Relaxed structures from a DFT study of N on Se's site in free-standing monolayer 2H-WSe2

They can include metastable forms and reference structures, such as a clean host or a free molecule. Learned potentials proposed many of the starting structures, and made any amorphous part.

A slab (NSe161W81, charge -1), relaxed in r2SCAN+rVV10:
243
Lattice="29.6926 0 0 -14.8463 25.7145 0 0 0 19" pbc="T T F"
Se 0 1.905 7.642
Se 3.297 1.917 7.91
Se 26.396 1.917 7.91
Se -1.659 4.754 7.91
Se 1.659 4.754 7.91
Se 0 7.624 7.947
Se -13.208 24.758 7.91
Se -9.893 24.76 7.947
Se 9.894 24.76 7.946
Se 13.208 24.758 7.91
Se 6.599 1.906 7.968
Se 9.898 1.905 8.004
Se 13.197 1.905 8.019
Se 16.496 1.905 8.019
Se 19.795 1.905 8.004
Se 23.094 1.906 7.968
Se 4.96 4.768 7.956
Se 8.253 4.762 7.997
Se 11.549 4.762 8.018
Se 14.846 4.762 8.024
Se 18.144 4.762 8.018
Se 21.44 4.762 7.997
Se 24.733 4.768 7.956
Se -3.3 7.619 7.968
Se 3.3 7.619 7.968
Se 6.601 7.623 7.997
Se 9.899 7.62 8.017
Se 13.197 7.619 8.027
Se 16.495 7.619 8.027
Se 19.794 7.62 8.017
Se 23.092 7.623 7.997
Se -4.949 10.476 8.004
Se -1.65 10.479 7.991
Se 1.651 10.479 7.99
Se 4.949 10.476 8.004
Se 8.249 10.478 8.017
Se 11.548 10.477 8.027
Se 14.846 10.476 8.031
Se 18.145 10.477 8.027
Se 21.444 10.478 8.018
Se -6.598 13.334 8.019
Se -3.299 13.335 8.012
Se 0 13.337 8.008
Se 3.3 13.335 8.012
Se 6.598 13.334 8.019
Se 9.898 13.334 8.024
Se 13.197 13.333 8.027
Se 16.496 13.333 8.027
Se 19.795 13.334 8.024
Se -8.247 16.19 8.019
Se -4.948 16.191 8.019
Se -1.649 16.192 8.019
Se 1.65 16.192 8.019
Se 4.949 16.191 8.019
Se 8.248 16.19 8.019
Se 11.546 16.189 8.018
Se 14.846 16.189 8.017
Se 18.147 16.189 8.017
Se -9.898 19.047 8.004
Se -6.597 19.047 8.012
Se -3.298 19.047 8.019
Se 0 19.048 8.021
Se 3.298 19.047 8.019
Se 6.597 19.047 8.012
Se 9.898 19.047 8.004
Se 13.195 19.043 7.997
Se 16.498 19.043 7.997
Se -11.548 21.904 7.968
Se -8.246 21.903 7.991
Se -4.946 21.903 8.008
Se -1.648 21.904 8.019
Se 1.649 21.904 8.019
Se 4.946 21.903 8.008
Se 8.246 21.903 7.99
Se 11.548 21.904 7.968
Se 14.847 21.892 7.956
Se -6.595 24.761 7.991
Se -3.297 24.762 8.012
Se 0 24.762 8.019
Se 3.298 24.762 8.012
Se 6.595 24.761 7.99
W 0 0.154 9.506
W -1.516 2.78 9.507
W 1.517 2.78 9.506
W 3.281 0.011 9.576
W 6.581 0.003 9.633
W 23.112 0.003 9.633
W 26.412 0.011 9.576
W 4.93 2.863 9.609
W 24.763 2.863 9.609
W 0 5.693 9.576
W 3.295 5.695 9.609
W 6.59 5.709 9.649
W 23.103 5.709 9.649
W 26.398 5.695 9.609
W -1.643 8.555 9.633
W 1.644 8.555 9.633
W 14.846 20.01 9.649
W -9.909 22.871 9.633
W 9.909 22.871 9.633
W 13.212 22.871 9.609
W 16.481 22.871 9.609
W 9.89 0 9.666
W 13.194 -0.001 9.682
W 16.498 -0.001 9.682
W 19.803 0 9.666
W 8.232 2.853 9.655
W 11.541 2.855 9.678
W 14.846 2.855 9.686
W 18.152 2.855 9.678
W 21.461 2.853 9.655
W 9.892 5.71 9.675
W 13.195 5.712 9.688
W 16.498 5.712 9.688
W 19.801 5.711 9.675
W -4.937 8.56 9.655
W 4.937 8.56 9.655
W 8.242 8.568 9.675
W 11.544 8.57 9.689
W 14.846 8.57 9.694
W 18.149 8.57 9.689
W 21.451 8.568 9.675
W -6.593 11.424 9.678
W -3.295 11.422 9.666
W 0 11.421 9.66
W 3.296 11.422 9.666
W 6.593 11.424 9.678
W 9.894 11.428 9.688
W 13.196 11.429 9.694
W 16.497 11.429 9.694
W 19.798 11.428 9.688
W -8.246 14.287 9.686
W -4.946 14.284 9.682
W -1.649 14.282 9.678
W 1.649 14.282 9.678
W 4.947 14.284 9.681
W 8.246 14.287 9.686
W 11.546 14.289 9.688
W 14.846 14.29 9.689
W 18.147 14.289 9.688
W -9.898 17.15 9.678
W -6.599 17.146 9.682
W -3.299 17.143 9.684
W 0 17.142 9.684
W 3.299 17.143 9.684
W 6.599 17.146 9.681
W 9.899 17.15 9.678
W 13.196 17.15 9.675
W 16.496 17.15 9.675
W -11.551 20.016 9.655
W -8.252 20.007 9.666
W -4.951 20.003 9.678
W -1.65 20.001 9.684
W 1.65 20.001 9.684
W 4.951 20.003 9.678
W 8.252 20.007 9.666
W 11.552 20.016 9.655
W -6.605 22.861 9.66
W -3.302 22.858 9.678
W 0 22.858 9.684
W 3.303 22.858 9.678
W 6.605 22.861 9.66
N 0 1.905 10.489
Se 3.192 1.918 11.226
Se 26.501 1.918 11.226
Se -1.607 4.663 11.226
Se 1.608 4.663 11.226
Se -13.262 24.848 11.226
Se 13.262 24.848 11.226
Se 6.551 1.905 11.299
Se 9.875 1.904 11.331
Se 13.19 1.903 11.346
Se 16.503 1.903 11.346
Se 19.818 1.904 11.33
Se 23.142 1.905 11.299
Se 4.918 4.744 11.289
Se 24.775 4.744 11.29
Se 8.226 4.753 11.324
Se 11.536 4.757 11.345
Se 18.157 4.757 11.345
Se 21.467 4.753 11.324
Se -3.275 7.578 11.299
Se 0 7.564 11.28
Se 3.276 7.578 11.299
Se 6.58 7.605 11.324
Se 9.885 7.612 11.344
Se 19.808 7.612 11.344
Se 23.113 7.604 11.324
Se -1.643 10.447 11.316
Se 1.644 10.447 11.316
Se -4.936 10.457 11.33
Se 4.937 10.457 11.33
Se 8.238 10.469 11.345
Se 21.455 10.469 11.345
Se -6.593 13.328 11.346
Se -3.295 13.321 11.34
Se 0 13.318 11.336
Se 3.295 13.321 11.339
Se 6.594 13.328 11.346
Se -8.25 16.197 11.346
Se -4.95 16.19 11.347
Se -1.65 16.185 11.346
Se 1.65 16.185 11.346
Se 4.95 16.19 11.347
Se 8.25 16.197 11.346
Se 11.549 16.203 11.345
Se 14.846 16.205 11.344
Se 18.144 16.203 11.345
Se 0 19.048 11.349
Se -9.908 19.068 11.33
Se -6.607 19.058 11.34
Se -3.304 19.05 11.346
Se 3.304 19.05 11.346
Se 6.607 19.058 11.339
Se 9.909 19.068 11.33
Se 13.2 19.071 11.324
Se 16.493 19.071 11.324
Se -11.571 21.946 11.299
Se -8.27 21.925 11.316
Se -4.962 21.913 11.336
Se -1.654 21.908 11.346
Se 1.654 21.908 11.346
Se 4.963 21.913 11.336
Se 8.271 21.925 11.316
Se 11.571 21.946 11.299
Se 14.846 21.94 11.289
Se -9.945 24.79 11.28
Se -6.627 24.772 11.316
Se -3.312 24.765 11.34
Se 0 24.763 11.347
Se 3.312 24.765 11.34
Se 6.627 24.772 11.316
Se 9.945 24.789 11.28
Se 14.846 4.758 11.352
Se 13.193 7.616 11.354
Se 16.5 7.615 11.354
Se 11.542 10.474 11.354
Se 14.846 10.476 11.358
Se 18.151 10.474 11.354
Se 9.894 13.335 11.352
Se 13.196 13.339 11.354
Se 16.497 13.339 11.354
Se 19.798 13.335 11.352
